Relaxed structures: Cmcm NbB(010) on Immm Nb3B4(001)

1 cell of NbB(010) on 1 of Nb3B4(001), with [001] along [100]; the film is strained by +0.2% and −0.7% in the plane and +0.3% along its normal. The learned potential PET-MAD placed the film on the substrate, for up to three pairs of terminations. DFT then relaxed up to 6 Å on each side of the interface, with the rest of the substrate held and the rest of the film rigid, and the same atoms of each slab alone.

The interface (14 B and 12 Nb atoms), relaxed in r2SCAN+rVV10:
26
Lattice="3.1411 0 0 0 3.2982 0 0 0 38.4" pbc="T T F"
Nb 3.139 1.648 6.628
B 1.569 3.294 7.333
B 3.139 3.296 8.274
Nb 1.568 1.648 9.176
B 3.138 3.297 10.076
B 1.569 0 11.029
Nb 0 1.649 11.762
Nb 1.571 0 13.59
B 0 1.649 14.332
B 1.571 1.649 15.281
Nb 0.001 0 16.192
B 1.572 1.65 17.094
B 0.002 1.649 18.04
Nb 1.572 0 18.789
Nb 0.002 1.65 20.613
B 1.573 0.001 21.372
B 0.003 0.001 22.399
Nb 1.573 1.65 23.146
Nb 0.003 0.001 24.98
B 1.574 1.65 25.735
B 0.003 1.65 26.757
Nb 1.574 0.002 27.515
Nb 0.004 1.648 29.333
B 1.572 3.298 30.098
B 0.001 3.295 31.077
Nb 1.571 1.649 31.821

The slab of Immm Nb3B4(001) alone (8 B and 6 Nb atoms), relaxed in r2SCAN+rVV10:
14
Lattice="3.1411 0 0 0 3.2982 0 0 0 25.6" pbc="T T F"
Nb 3.139 1.648 6.755
B 1.569 3.294 7.46
B 3.139 3.296 8.401
Nb 1.568 1.648 9.303
B 3.138 3.297 10.203
B 1.569 0 11.156
Nb 0 1.649 11.889
Nb 1.571 0 13.717
B 0 1.649 14.47
B 1.571 1.649 15.423
Nb 0 0 16.332
B 1.571 1.649 17.275
B 0 1.649 18.178
Nb 1.571 0 18.887

The strained slab of Cmcm NbB(010) alone (6 B and 6 Nb atoms), relaxed in r2SCAN+rVV10:
12
Lattice="3.1411 0 0 0 3.2982 0 0 0 25.6" pbc="T T F"
Nb 0.006 1.65 7.173
B 1.577 0.001 7.944
B 0.006 0.001 8.884
Nb 1.577 1.65 9.677
Nb 0.006 0.001 11.552
B 1.577 1.65 12.29
B 0.006 1.65 13.312
Nb 1.577 0.002 14.069
Nb 0.007 1.648 15.888
B 1.575 3.298 16.653
B 0.004 3.295 17.631
Nb 1.574 1.649 18.375
